Relaxed structures: Ru(0001) on KCl(001) (rock salt structure)

The metal film is strained to fit the substrate, and the learned potential PET-MAD placed it. DFT then relaxed the substrate's upper half and the film's two nearest planes, with the rest of the film rigid.

The substrate's slab alone (15 Cl and 15 K atoms), relaxed in r2SCAN+rVV10:
30
Lattice="4.4089 8.8178 0 -8.8178 4.4089 0 0 0 26.8994" pbc="T T F"
Cl 0 0 5.5
K -2.203 2.204 5.518
Cl -4.409 4.409 5.5
Cl 0 4.409 5.5
K -6.612 6.613 5.518
K -2.203 6.613 5.518
K 2.206 6.613 5.518
Cl -4.409 8.818 5.5
Cl 0 8.818 5.5
K -2.203 11.022 5.518
K 0 0 8.635
Cl -2.204 2.204 8.635
K -4.409 4.409 8.635
K 0 4.409 8.635
Cl -6.613 6.613 8.635
Cl -2.204 6.613 8.635
Cl 2.204 6.613 8.635
K -4.409 8.818 8.635
K 0 8.818 8.635
Cl -2.204 11.022 8.635
K -2.205 2.204 11.749
K -6.614 6.613 11.749
K -2.205 6.613 11.749
K 2.204 6.613 11.749
K -2.205 11.022 11.749
Cl 0 0 11.773
Cl -4.409 4.409 11.773
Cl 0 4.409 11.773
Cl -4.409 8.818 11.773
Cl 0 8.818 11.773

The strained film alone (60 Ru atoms), relaxed in r2SCAN+rVV10:
60
Lattice="4.4089 8.8178 0 -8.8178 4.4089 0 0 0 26.8994" pbc="T T F"
Ru -1.26 1.084 14.166
Ru 0.503 3.141 14.166
Ru -2.142 3.729 14.166
Ru -4.788 4.317 14.166
Ru -7.433 4.905 14.166
Ru 2.267 5.199 14.166
Ru -0.379 5.787 14.166
Ru -3.024 6.374 14.166
Ru -5.669 6.962 14.166
Ru 1.385 7.844 14.166
Ru -1.26 8.432 14.166
Ru -3.906 9.02 14.166
Ru 0.503 10.489 14.166
Ru -2.142 11.077 14.166
Ru -4.788 11.665 14.166
Ru 0.226 1.579 16.197
Ru -2.419 2.167 16.197
Ru -5.064 2.755 16.197
Ru -0.655 4.224 16.197
Ru -3.301 4.812 16.197
Ru -5.946 5.4 16.197
Ru 1.108 6.282 16.197
Ru -1.537 6.87 16.197
Ru -4.183 7.458 16.197
Ru -6.828 8.045 16.197
Ru 2.872 8.339 16.197
Ru 0.226 8.927 16.197
Ru -2.419 9.515 16.197
Ru -5.064 10.103 16.197
Ru -3.301 12.16 16.197
Ru -1.263 1.083 18.303
Ru 0.501 3.14 18.303
Ru -2.145 3.728 18.303
Ru -4.79 4.316 18.303
Ru -7.435 4.904 18.303
Ru 2.264 5.198 18.303
Ru -0.381 5.786 18.303
Ru -3.026 6.374 18.303
Ru -5.672 6.961 18.303
Ru 1.383 7.843 18.303
Ru -1.263 8.431 18.303
Ru -3.908 9.019 18.303
Ru 0.501 10.488 18.303
Ru -2.145 11.076 18.303
Ru -4.79 11.664 18.303
Ru 0.207 1.573 20.431
Ru -2.438 2.161 20.431
Ru -5.084 2.748 20.431
Ru -0.675 4.218 20.431
Ru -3.32 4.806 20.431
Ru -5.966 5.394 20.431
Ru 1.089 6.276 20.431
Ru -1.557 6.863 20.431
Ru -4.202 7.451 20.431
Ru -6.847 8.039 20.431
Ru 2.852 8.333 20.431
Ru 0.207 8.921 20.431
Ru -2.439 9.509 20.431
Ru -5.084 10.097 20.431
Ru -3.32 12.154 20.431
